Relaxed structures from a DFT study of Ta at the Σ5 (310)[001] symmetric tilt grain boundary in bcc Mo

They can include metastable forms and reference structures, such as a clean host or a free molecule. Learned potentials proposed many of the starting structures, and made any amorphous part.

A periodic cell (Mo129Ta), relaxed in r2SCAN with the first 15 atoms held:
130
Lattice="7.8769 4.9818 0 -7.8769 4.9818 0 0 0 26.3914" pbc="T T T"
Mo -4.726 4.444 0
Mo -1.575 4.444 0
Mo 1.575 4.444 0
Mo 4.726 4.444 0
Mo 0 9.426 0
Mo -1.998 1.502 1.194
Mo 1.153 1.502 1.194
Mo -3.573 6.484 1.194
Mo -0.422 6.484 1.194
Mo 2.728 6.484 1.194
Mo -1.153 1.502 25.198
Mo 1.998 1.502 25.198
Mo -2.728 6.484 25.198
Mo 0.422 6.484 25.198
Mo 3.573 6.484 25.198
Mo -3.469 3.497 2.112
Mo -0.318 3.497 2.111
Mo 2.832 3.498 2.111
Mo -1.893 8.479 2.111
Mo 1.257 8.479 2.111
Mo -0.336 0.486 3.108
Mo -5.062 5.469 3.108
Mo -1.912 5.468 3.108
Mo 1.239 5.468 3.108
Mo 4.389 5.468 3.109
Mo -1.903 2.495 4.114
Mo 1.248 2.495 4.114
Mo -3.479 7.478 4.114
Mo -0.327 7.478 4.114
Mo 2.824 7.478 4.113
Mo -6.629 4.481 5.097
Mo -3.478 4.48 5.098
Mo -0.327 4.48 5.095
Mo 2.824 4.481 5.097
Mo 5.975 4.48 5.097
Mo -0.329 1.488 6.088
Mo -5.055 6.471 6.09
Mo -1.905 6.47 6.088
Mo 1.246 6.47 6.088
Mo 4.397 6.471 6.09
Mo -5.052 3.489 7.096
Mo -1.902 3.488 7.097
Mo 1.248 3.487 7.097
Mo 4.398 3.488 7.098
Mo -0.328 8.47 7.098
Mo -6.627 5.478 8.093
Mo -3.475 5.477 8.088
Mo -0.325 5.476 8.083
Mo 2.828 5.479 8.093
Mo 5.977 5.481 8.092
Mo -3.476 2.483 9.075
Mo -0.324 2.48 9.068
Mo 2.827 2.48 9.077
Mo -1.902 7.467 9.065
Mo 1.251 7.463 9.072
Mo -5.059 4.485 10.081
Mo -1.906 4.491 10.08
Mo 1.25 4.487 10.076
Mo 4.395 4.497 10.08
Mo -0.333 9.477 10.08
Mo -0.296 6.47 11.039
Mo -1.893 1.479 11.084
Mo 1.259 1.478 11.079
Mo -3.468 6.47 11.064
Mo 2.843 6.465 11.086
Mo -3.557 3.484 12.004
Mo -0.383 3.452 11.98
Mo 2.737 3.482 12.001
Mo -1.989 8.459 11.995
Mo 1.157 8.453 12.003
Mo 0.005 0.526 13.199
Mo -4.727 5.516 13.188
Ta -1.574 5.544 13.196
Mo 1.578 5.516 13.202
Mo 4.723 5.508 13.191
Mo -2.766 3.45 14.413
Mo 0.407 3.48 14.39
Mo 3.57 3.467 14.391
Mo -1.161 8.456 14.399
Mo 1.991 8.46 14.392
Mo -1.256 1.479 15.309
Mo 1.886 1.483 15.307
Mo 0.319 6.469 15.328
Mo 3.469 6.459 15.313
Mo -2.852 6.47 15.353
Mo -4.402 4.489 16.316
Mo -1.247 4.493 16.313
Mo 1.907 4.487 16.311
Mo 5.057 4.497 16.312
Mo 0.33 9.48 16.313
Mo -2.826 2.481 17.323
Mo 0.326 2.484 17.317
Mo 3.475 2.482 17.32
Mo -1.248 7.468 17.327
Mo 1.9 7.463 17.315
Mo -5.977 5.481 18.301
Mo -2.825 5.477 18.311
Mo 0.326 5.479 18.306
Mo 3.478 5.479 18.302
Mo 6.627 5.482 18.302
Mo -4.4 3.488 19.295
Mo -1.25 3.488 19.295
Mo 1.9 3.489 19.296
Mo 5.052 3.489 19.294
Mo 0.326 8.47 19.294
Mo 0.327 1.489 20.302
Mo -4.4 6.471 20.304
Mo -1.249 6.47 20.304
Mo 1.901 6.471 20.302
Mo 5.052 6.47 20.304
Mo -5.973 4.481 21.295
Mo -2.822 4.479 21.297
Mo 0.329 4.48 21.295
Mo 3.48 4.481 21.296
Mo 6.63 4.48 21.295
Mo -1.247 2.495 22.278
Mo 1.904 2.496 22.279
Mo -2.822 7.478 22.278
Mo 0.329 7.478 22.278
Mo 3.479 7.477 22.279
Mo 0.336 0.487 23.283
Mo -4.391 5.468 23.284
Mo -1.24 5.469 23.284
Mo 1.911 5.469 23.284
Mo 5.061 5.468 23.284
Mo -2.834 3.497 24.283
Mo 0.317 3.497 24.282
Mo 3.468 3.497 24.283
Mo -1.258 8.48 24.283
Mo 1.893 8.479 24.283

A periodic cell (Mo129Ta), relaxed in r2SCAN with the first 15 atoms held:
130
Lattice="7.8769 4.9818 0 -7.8769 4.9818 0 0 0 26.3914" pbc="T T T"
Mo -4.726 4.444 0
Mo -1.575 4.444 0
Mo 1.575 4.444 0
Mo 4.726 4.444 0
Mo 0 9.426 0
Mo -1.998 1.502 1.194
Mo 1.153 1.502 1.194
Mo -3.573 6.484 1.194
Mo -0.422 6.484 1.194
Mo 2.728 6.484 1.194
Mo -1.153 1.502 25.198
Mo 1.998 1.502 25.198
Mo -2.728 6.484 25.198
Mo 0.422 6.484 25.198
Mo 3.573 6.484 25.198
Mo -3.471 3.498 2.113
Mo -0.32 3.498 2.112
Mo 2.831 3.498 2.112
Mo -1.895 8.48 2.112
Mo 1.256 8.48 2.112
Mo -0.339 0.488 3.109
Mo -5.065 5.47 3.11
Mo -1.915 5.469 3.109
Mo 1.237 5.469 3.11
Mo 4.389 5.469 3.11
Mo -1.907 2.497 4.116
Mo 1.244 2.497 4.116
Mo -3.481 7.479 4.115
Mo -0.331 7.479 4.113
Mo 2.818 7.479 4.114
Mo -6.634 4.482 5.098
Mo -3.482 4.482 5.101
Mo -0.331 4.483 5.099
Mo 2.819 4.483 5.101
Mo 5.97 4.481 5.098
Mo -0.334 1.492 6.089
Mo -5.06 6.472 6.094
Mo -1.909 6.472 6.088
Mo 1.242 6.472 6.09
Mo 4.392 6.471 6.093
Mo -5.057 3.488 7.098
Mo -1.909 3.494 7.101
Mo 1.241 3.495 7.101
Mo 4.389 3.488 7.099
Mo -0.334 8.47 7.097
Mo -6.621 5.489 8.083
Mo -3.478 5.483 8.095
Mo -0.331 5.479 8.092
Mo 2.815 5.481 8.097
Mo 5.958 5.49 8.084
Mo -3.483 2.487 9.079
Mo -0.334 2.487 9.081
Mo 2.815 2.488 9.08
Mo -1.92 7.451 9.07
Mo 1.254 7.455 9.072
Mo -5.063 4.49 10.086
Mo -1.913 4.493 10.086
Mo 1.234 4.493 10.085
Mo 4.385 4.49 10.09
Ta -0.339 9.477 10.09
Mo -1.91 1.501 11.102
Mo 1.264 1.495 11.099
Mo -3.473 6.456 11.084
Mo -0.325 6.463 11.086
Mo 2.826 6.459 11.086
Mo -3.571 3.479 12.003
Mo -0.42 3.485 12.006
Mo 2.722 3.475 12.008
Mo -2.025 8.443 12.028
Mo 1.166 8.442 12.031
Mo -0.007 0.526 13.191
Mo -4.721 5.511 13.203
Mo -1.571 5.511 13.2
Mo 1.575 5.51 13.201
Mo 4.715 5.514 13.203
Mo -2.725 3.469 14.393
Mo 0.427 3.467 14.393
Mo 3.576 3.471 14.395
Mo -1.152 8.455 14.4
Mo 2.002 8.452 14.403
Mo -1.256 1.477 15.311
Mo 1.897 1.475 15.312
Mo -2.829 6.457 15.313
Mo 0.321 6.457 15.314
Mo 3.471 6.456 15.316
Mo -4.385 4.488 16.312
Mo -1.237 4.487 16.309
Mo 1.914 4.487 16.311
Mo 5.065 4.488 16.312
Mo 0.339 9.47 16.309
Mo -2.818 2.479 17.317
Mo 0.332 2.479 17.316
Mo 3.483 2.479 17.316
Mo -1.244 7.461 17.317
Mo 1.907 7.461 17.319
Mo -5.968 5.477 18.302
Mo -2.817 5.476 18.301
Mo 0.333 5.476 18.302
Mo 3.484 5.476 18.303
Mo 6.635 5.477 18.302
Mo -4.394 3.486 19.293
Mo -1.243 3.486 19.292
Mo 1.907 3.486 19.293
Mo 5.058 3.486 19.293
Mo 0.332 8.468 19.292
Mo 0.332 1.487 20.301
Mo -4.394 6.469 20.301
Mo -1.243 6.469 20.302
Mo 1.907 6.469 20.302
Mo 5.058 6.469 20.301
Mo -5.968 4.478 21.294
Mo -2.817 4.479 21.294
Mo 0.333 4.478 21.294
Mo 3.484 4.479 21.294
Mo 6.635 4.479 21.294
Mo -1.243 2.495 22.277
Mo 1.907 2.495 22.277
Mo -2.818 7.477 22.277
Mo 0.332 7.477 22.277
Mo 3.483 7.477 22.277
Mo 0.338 0.486 23.283
Mo -4.388 5.468 23.283
Mo -1.238 5.468 23.283
Mo 1.913 5.468 23.283
Mo 5.064 5.468 23.282
Mo -2.832 3.497 24.282
Mo 0.319 3.497 24.282
Mo 3.47 3.497 24.282
Mo -1.257 8.479 24.282
Mo 1.894 8.479 24.282

A periodic cell (Mo129Ta), relaxed in r2SCAN with the first 15 atoms held:
130
Lattice="7.8769 4.9818 0 -7.8769 4.9818 0 0 0 26.3914" pbc="T T T"
Mo -4.726 4.444 0
Mo -1.575 4.444 0
Mo 1.575 4.444 0
Mo 4.726 4.444 0
Mo 0 9.426 0
Mo -1.998 1.502 1.194
Mo 1.153 1.502 1.194
Mo -3.573 6.484 1.194
Mo -0.422 6.484 1.194
Mo 2.728 6.484 1.194
Mo -1.153 1.502 25.198
Mo 1.998 1.502 25.198
Mo -2.728 6.484 25.198
Mo 0.422 6.484 25.198
Mo 3.573 6.484 25.198
Mo -3.469 3.499 2.111
Mo -0.318 3.499 2.111
Mo 2.832 3.499 2.113
Mo -1.894 8.481 2.113
Mo 1.257 8.481 2.11
Mo -0.337 0.489 3.11
Mo -5.063 5.471 3.109
Mo -1.912 5.471 3.11
Mo 1.239 5.471 3.109
Mo 4.389 5.471 3.109
Mo -1.903 2.499 4.114
Mo 1.248 2.499 4.116
Mo -3.479 7.481 4.114
Mo -0.33 7.481 4.116
Mo 2.822 7.482 4.114
Mo -6.628 4.485 5.097
Mo -3.479 4.485 5.097
Mo -0.329 4.485 5.097
Mo 2.823 4.485 5.099
Mo 5.974 4.485 5.099
Mo -0.33 1.494 6.093
Mo -5.055 6.475 6.088
Mo -1.905 6.476 6.089
Mo 1.246 6.476 6.092
Mo 4.396 6.476 6.09
Mo -5.055 3.494 7.097
Mo -1.903 3.494 7.094
Mo 1.249 3.494 7.102
Mo 4.397 3.495 7.098
Mo -0.33 8.476 7.1
Mo -6.628 5.484 8.092
Mo -3.475 5.487 8.095
Mo -0.323 5.484 8.091
Mo 2.826 5.488 8.092
Mo 5.976 5.489 8.092
Mo -3.478 2.487 9.073
Mo -0.332 2.492 9.075
Mo 2.815 2.496 9.066
Mo -1.893 7.476 9.07
Mo 1.251 7.471 9.076
Mo -5.064 4.49 10.076
Mo -1.898 4.483 10.071
Mo 1.244 4.499 10.084
Mo 4.396 4.498 10.086
Mo -0.327 9.484 10.081
Mo -1.893 1.491 11.076
Mo 1.258 1.487 11.088
Ta -3.463 6.473 11.114
Mo -0.314 6.47 11.089
Mo 2.836 6.468 11.079
Mo -3.564 3.47 12.005
Mo -0.419 3.474 12.004
Mo 2.721 3.502 12.009
Mo -1.955 8.512 12.007
Mo 1.168 8.457 12.004
Mo -0.014 0.527 13.191
Mo -4.758 5.466 13.231
Mo -1.565 5.493 13.2
Mo 1.583 5.527 13.202
Mo 4.724 5.53 13.204
Mo -2.731 3.459 14.396
Mo 0.421 3.47 14.39
Mo 3.577 3.464 14.385
Mo -1.148 8.439 14.402
Mo 1.989 8.435 14.405
Mo -1.26 1.469 15.316
Mo 1.887 1.47 15.314
Mo -2.837 6.449 15.306
Mo 0.315 6.448 15.321
Mo 3.466 6.45 15.319
Mo -4.393 4.481 16.316
Mo -1.243 4.483 16.31
Mo 1.909 4.479 16.309
Mo 5.06 4.481 16.309
Mo 0.331 9.464 16.316
Mo -2.825 2.473 17.319
Mo 0.326 2.475 17.317
Mo 3.477 2.474 17.314
Mo -1.252 7.455 17.319
Mo 1.901 7.455 17.322
Mo -5.974 5.472 18.302
Mo -2.823 5.472 18.3
Mo 0.327 5.471 18.303
Mo 3.479 5.47 18.302
Mo 6.629 5.471 18.303
Mo -4.399 3.482 19.295
Mo -1.248 3.482 19.293
Mo 1.903 3.482 19.292
Mo 5.053 3.482 19.293
Mo 0.326 8.463 19.294
Mo 0.328 1.483 20.302
Mo -4.398 6.465 20.301
Mo -1.248 6.465 20.302
Mo 1.903 6.464 20.303
Mo 5.054 6.465 20.302
Mo -5.972 4.476 21.295
Mo -2.821 4.476 21.294
Mo 0.33 4.475 21.294
Mo 3.481 4.475 21.295
Mo 6.632 4.475 21.295
Mo -1.246 2.492 22.277
Mo 1.905 2.492 22.277
Mo -2.821 7.474 22.277
Mo 0.329 7.474 22.277
Mo 3.48 7.474 22.278
Mo 0.336 0.484 23.283
Mo -4.39 5.466 23.283
Mo -1.239 5.466 23.283
Mo 1.911 5.466 23.283
Mo 5.062 5.466 23.283
Mo -2.833 3.496 24.282
Mo 0.318 3.496 24.282
Mo 3.469 3.496 24.282
Mo -1.258 8.478 24.282
Mo 1.893 8.478 24.283

A periodic cell (Mo129Ta), relaxed in r2SCAN with the first 15 atoms held:
130
Lattice="7.8769 4.9818 0 -7.8769 4.9818 0 0 0 26.3914" pbc="T T T"
Mo -4.726 4.444 0
Mo -1.575 4.444 0
Mo 1.575 4.444 0
Mo 4.726 4.444 0
Mo 0 9.426 0
Mo -1.998 1.502 1.194
Mo 1.153 1.502 1.194
Mo -3.573 6.484 1.194
Mo -0.422 6.484 1.194
Mo 2.728 6.484 1.194
Mo -1.153 1.502 25.198
Mo 1.998 1.502 25.198
Mo -2.728 6.484 25.198
Mo 0.422 6.484 25.198
Mo 3.573 6.484 25.198
Mo -3.472 3.495 2.11
Mo -0.321 3.495 2.111
Mo 2.83 3.496 2.111
Mo -1.896 8.477 2.111
Mo 1.254 8.478 2.112
Mo -0.34 0.483 3.108
Mo -5.067 5.465 3.106
Mo -1.916 5.465 3.108
Mo 1.235 5.465 3.107
Mo 4.386 5.465 3.109
Mo -1.909 2.491 4.114
Mo 1.242 2.492 4.114
Mo -3.484 7.473 4.115
Mo -0.334 7.473 4.113
Mo 2.817 7.473 4.114
Mo -6.637 4.476 5.099
Mo -3.486 4.474 5.095
Mo -0.334 4.475 5.097
Mo 2.818 4.476 5.098
Mo 5.967 4.475 5.097
Mo -0.338 1.481 6.091
Mo -5.063 6.463 6.087
Mo -1.913 6.464 6.088
Mo 1.237 6.463 6.087
Mo 4.389 6.464 6.091
Mo -5.064 3.479 7.101
Mo -1.913 3.481 7.097
Mo 1.238 3.48 7.1
Mo 4.389 3.48 7.095
Mo -0.338 8.461 7.093
Mo -6.641 5.468 8.095
Mo -3.487 5.467 8.08
Mo -0.334 5.47 8.088
Mo 2.817 5.469 8.094
Mo 5.966 5.471 8.089
Mo -3.487 2.475 9.075
Mo -0.338 2.477 9.075
Mo 2.808 2.473 9.068
Mo -1.913 7.456 9.077
Mo 1.241 7.45 9.07
Mo -5.062 4.484 10.08
Mo -1.917 4.473 10.077
Mo 1.226 4.481 10.082
Mo 4.369 4.483 10.074
Mo -0.336 9.466 10.065
Mo -3.501 6.418 11.044
Mo -1.899 1.466 11.079
Mo 1.246 1.471 11.08
Mo -0.318 6.439 11.067
Mo 2.827 6.456 11.083
Mo -3.575 3.471 12.007
Mo -0.431 3.462 12.006
Mo 2.711 3.468 12.011
Ta -2.018 8.413 12.044
Mo 1.149 8.452 12.001
Mo -0.003 0.52 13.186
Mo -4.713 5.52 13.199
Mo -1.553 5.508 13.201
Mo 1.581 5.513 13.199
Mo 4.713 5.548 13.227
Mo -2.726 3.486 14.397
Mo 0.423 3.478 14.397
Mo 3.577 3.494 14.396
Mo 2.004 8.468 14.391
Mo -1.129 8.48 14.456
Mo -1.248 1.496 15.316
Mo 1.901 1.49 15.31
Mo -2.821 6.478 15.303
Mo 0.334 6.468 15.32
Mo 3.478 6.478 15.319
Mo -4.383 4.505 16.31
Mo -1.233 4.503 16.312
Mo 1.917 4.501 16.312
Mo 5.064 4.505 16.323
Mo 0.348 9.487 16.322
Mo -2.814 2.496 17.321
Mo 0.337 2.493 17.319
Mo 3.488 2.493 17.317
Mo -1.24 7.471 17.33
Mo 1.912 7.475 17.321
Mo -5.963 5.49 18.304
Mo -2.813 5.491 18.301
Mo 0.337 5.488 18.306
Mo 3.486 5.488 18.305
Mo 6.638 5.49 18.307
Mo -4.391 3.496 19.295
Mo -1.24 3.497 19.295
Mo 1.91 3.496 19.295
Mo 5.061 3.496 19.297
Mo 0.335 8.478 19.297
Mo 0.334 1.496 20.304
Mo -4.392 6.478 20.303
Mo -1.241 6.477 20.306
Mo 1.91 6.478 20.304
Mo 5.06 6.478 20.305
Mo -5.966 4.486 21.296
Mo -2.815 4.486 21.295
Mo 0.335 4.486 21.296
Mo 3.486 4.486 21.296
Mo 6.637 4.486 21.297
Mo -1.242 2.501 22.279
Mo 1.909 2.501 22.278
Mo -2.817 7.482 22.279
Mo 0.334 7.482 22.279
Mo 3.484 7.483 22.279
Mo 0.339 0.49 23.284
Mo -4.388 5.472 23.283
Mo -1.237 5.472 23.284
Mo 1.914 5.472 23.283
Mo 5.065 5.472 23.284
Mo -2.832 3.499 24.282
Mo 0.319 3.499 24.283
Mo 3.47 3.499 24.283
Mo -1.256 8.481 24.283
Mo 1.894 8.481 24.283

A slab (Mo129Ta), relaxed in r2SCAN with the first 15 atoms held:
130
Lattice="7.8769 4.9818 0 -7.8769 4.9818 0 0 0 37.72" pbc="T T F"
Mo -1.161 1.522 17.173
Mo 1.989 1.522 17.173
Mo -2.737 6.504 17.173
Mo 0.414 6.504 17.173
Mo 3.565 6.504 17.173
Mo -4.721 4.457 18.357
Mo -1.57 4.457 18.357
Mo 1.581 4.457 18.357
Mo 4.732 4.457 18.357
Mo 0.005 9.439 18.357
Mo -1.973 1.498 19.564
Mo 1.178 1.498 19.564
Mo -3.548 6.48 19.564
Mo -0.397 6.48 19.564
Mo 2.754 6.48 19.564
Mo -2.815 3.401 6.493
Mo 0.336 3.401 6.493
Mo 3.487 3.401 6.493
Mo -1.239 8.383 6.493
Mo 1.912 8.383 6.493
Mo -1.242 1.565 7.282
Mo 1.909 1.565 7.282
Mo -2.818 6.547 7.282
Mo 0.333 6.547 7.282
Mo 3.484 6.547 7.282
Mo -4.395 4.499 8.246
Mo -1.244 4.499 8.245
Mo 1.907 4.499 8.246
Mo 5.058 4.499 8.246
Mo 0.332 9.481 8.245
Mo -2.817 2.492 9.29
Mo 0.334 2.492 9.29
Mo 3.485 2.493 9.29
Mo -1.241 7.474 9.29
Mo 1.909 7.474 9.29
Mo -5.969 5.481 10.256
Mo -2.818 5.481 10.256
Mo 0.332 5.481 10.256
Mo 3.483 5.481 10.256
Mo 6.634 5.481 10.256
Mo -4.392 3.5 11.27
Mo -1.241 3.5 11.27
Mo 1.909 3.5 11.27
Mo 5.06 3.5 11.27
Mo 0.334 8.482 11.27
Mo 0.327 1.511 12.265
Mo -4.4 6.493 12.265
Mo -1.249 6.493 12.265
Mo 1.902 6.492 12.265
Mo 5.053 6.493 12.265
Mo -5.976 4.502 13.257
Mo -2.825 4.502 13.257
Mo 0.325 4.502 13.257
Mo 3.476 4.502 13.257
Mo 6.627 4.502 13.257
Mo -1.248 2.516 14.248
Mo 1.903 2.516 14.248
Mo -2.824 7.498 14.249
Mo 0.327 7.498 14.248
Mo 3.478 7.498 14.248
Mo 0.331 0.508 15.247
Mo -4.395 5.49 15.247
Mo -1.245 5.49 15.247
Mo 1.906 5.49 15.247
Mo 5.057 5.49 15.247
Mo -2.838 3.518 16.249
Mo 0.313 3.518 16.249
Mo 3.463 3.518 16.249
Mo -1.263 8.5 16.249
Mo 1.888 8.5 16.249
Mo -3.459 3.494 20.468
Mo -0.309 3.493 20.467
Mo 2.842 3.494 20.468
Mo -1.884 8.475 20.468
Mo 1.267 8.475 20.468
Mo -0.325 0.481 21.474
Mo -5.051 5.463 21.475
Mo -1.9 5.463 21.474
Mo 1.251 5.462 21.474
Mo 4.403 5.463 21.475
Mo -1.896 2.494 22.487
Mo 1.255 2.494 22.487
Mo -3.47 7.476 22.484
Mo -0.32 7.475 22.484
Mo 2.829 7.476 22.483
Mo -6.621 4.478 23.46
Mo -3.469 4.479 23.465
Mo -0.318 4.48 23.461
Mo 2.833 4.48 23.465
Mo 5.985 4.478 23.461
Mo -0.321 1.49 24.458
Mo -5.048 6.469 24.463
Mo -1.896 6.47 24.458
Mo 1.255 6.47 24.458
Mo 4.406 6.469 24.463
Mo -5.053 3.482 25.461
Mo -1.904 3.49 25.466
Mo 1.246 3.491 25.466
Mo 4.395 3.482 25.461
Mo -0.329 8.466 25.461
Mo -6.618 5.479 26.441
Mo 5.96 5.479 26.443
Mo -3.475 5.473 26.458
Mo -0.33 5.471 26.453
Mo 2.816 5.474 26.458
Mo -3.475 2.476 27.465
Mo -0.326 2.478 27.463
Mo 2.822 2.476 27.466
Mo -1.915 7.438 27.458
Mo 1.263 7.438 27.459
Mo -5.045 4.465 28.436
Mo -1.9 4.466 28.439
Mo 1.247 4.466 28.44
Mo 4.392 4.466 28.436
Ta -0.327 9.453 28.442
Mo -1.913 1.501 29.492
Mo 1.257 1.5 29.492
Mo -3.478 6.472 29.485
Mo -0.328 6.473 29.485
Mo 2.822 6.472 29.485
Mo -3.479 3.541 30.442
Mo -0.334 3.541 30.449
Mo 2.812 3.541 30.442
Mo -1.926 8.523 30.472
Mo 1.259 8.523 30.472
Mo -0.329 0.41 31.248
Mo -5.052 5.372 31.245
Mo -1.903 5.382 31.238
Mo 1.245 5.38 31.238
Mo 4.393 5.372 31.245

A slab (Mo129Ta), relaxed in r2SCAN with the first 15 atoms held:
130
Lattice="7.8769 4.9818 0 -7.8769 4.9818 0 0 0 37.72" pbc="T T F"
Mo -1.161 1.522 17.173
Mo 1.989 1.522 17.173
Mo -2.737 6.504 17.173
Mo 0.414 6.504 17.173
Mo 3.565 6.504 17.173
Mo -4.721 4.457 18.357
Mo -1.57 4.457 18.357
Mo 1.581 4.457 18.357
Mo 4.732 4.457 18.357
Mo 0.005 9.439 18.357
Mo -1.973 1.498 19.564
Mo 1.178 1.498 19.564
Mo -3.548 6.48 19.564
Mo -0.397 6.48 19.564
Mo 2.754 6.48 19.564
Mo -2.823 3.407 6.492
Mo 0.328 3.407 6.492
Mo 3.479 3.407 6.492
Mo -1.247 8.389 6.492
Mo 1.904 8.389 6.492
Mo -1.25 1.571 7.282
Mo 1.901 1.571 7.282
Mo -2.826 6.553 7.282
Mo 0.325 6.553 7.282
Mo 3.476 6.553 7.282
Mo -4.402 4.505 8.245
Mo -1.252 4.505 8.245
Mo 1.899 4.505 8.245
Mo 5.05 4.505 8.245
Mo 0.324 9.486 8.245
Mo -2.824 2.498 9.289
Mo 0.327 2.498 9.289
Mo 3.477 2.498 9.289
Mo -1.249 7.48 9.289
Mo 1.902 7.48 9.289
Mo -5.976 5.486 10.256
Mo -2.825 5.486 10.256
Mo 0.326 5.486 10.256
Mo 3.476 5.486 10.256
Mo 6.627 5.486 10.256
Mo -4.398 3.505 11.27
Mo -1.248 3.505 11.27
Mo 1.903 3.505 11.27
Mo 5.054 3.505 11.27
Mo 0.328 8.486 11.27
Mo 0.321 1.515 12.265
Mo -4.405 6.497 12.265
Mo -1.254 6.497 12.265
Mo 1.897 6.497 12.264
Mo 5.047 6.497 12.264
Mo -5.981 4.505 13.257
Mo -2.83 4.505 13.257
Mo 0.321 4.505 13.257
Mo 3.471 4.505 13.257
Mo 6.622 4.505 13.257
Mo -1.252 2.519 14.248
Mo 1.899 2.519 14.248
Mo -2.828 7.501 14.248
Mo 0.323 7.501 14.248
Mo 3.474 7.501 14.248
Mo 0.328 0.51 15.247
Mo -4.398 5.492 15.247
Mo -1.247 5.492 15.247
Mo 1.904 5.492 15.247
Mo 5.054 5.492 15.247
Mo -2.84 3.52 16.249
Mo 0.311 3.52 16.249
Mo 3.461 3.519 16.249
Mo -1.265 8.501 16.249
Mo 1.886 8.501 16.249
Mo -3.456 3.494 20.467
Mo -0.305 3.494 20.467
Mo 2.845 3.494 20.468
Mo -1.881 8.475 20.468
Mo 1.27 8.475 20.466
Mo -0.32 0.481 21.474
Mo -5.045 5.463 21.475
Mo -1.895 5.463 21.475
Mo 1.256 5.463 21.474
Mo 4.406 5.462 21.473
Mo -1.888 2.495 22.485
Mo 1.262 2.494 22.486
Mo -3.464 7.476 22.485
Mo -0.314 7.476 22.485
Mo 2.837 7.476 22.485
Mo -6.609 4.48 23.461
Mo -3.46 4.48 23.46
Mo -0.311 4.48 23.461
Mo 2.841 4.48 23.462
Mo 5.993 4.48 23.462
Mo -0.31 1.49 24.461
Mo -5.035 6.47 24.461
Mo -1.887 6.47 24.46
Mo 1.265 6.472 24.461
Mo 4.416 6.472 24.457
Mo -5.044 3.487 25.462
Mo -1.893 3.486 25.462
Mo 1.257 3.486 25.464
Mo 4.408 3.487 25.459
Mo -0.317 8.468 25.464
Mo -6.62 5.471 26.453
Mo -3.467 5.473 26.457
Mo -0.315 5.471 26.452
Mo 2.835 5.477 26.452
Mo 5.983 5.477 26.452
Mo -3.463 2.47 27.459
Mo -0.315 2.475 27.462
Mo 2.829 2.482 27.452
Mo -1.878 7.464 27.452
Mo 1.266 7.457 27.462
Mo -5.049 4.459 28.432
Mo -1.876 4.459 28.432
Mo 1.264 4.471 28.433
Mo 4.414 4.469 28.431
Mo -0.312 9.453 28.433
Mo -1.891 1.491 29.473
Mo 1.265 1.49 29.485
Ta -3.464 6.477 29.495
Mo -0.315 6.472 29.485
Mo 2.841 6.473 29.473
Mo -0.329 3.53 30.445
Mo 1.269 8.512 30.445
Mo -3.469 3.541 30.454
Mo 2.813 3.564 30.451
Mo -1.872 8.546 30.45
Mo -0.322 0.419 31.229
Mo 1.271 5.4 31.229
Mo 4.414 5.39 31.231
Mo -5.081 5.316 31.277
Mo -1.847 5.317 31.277
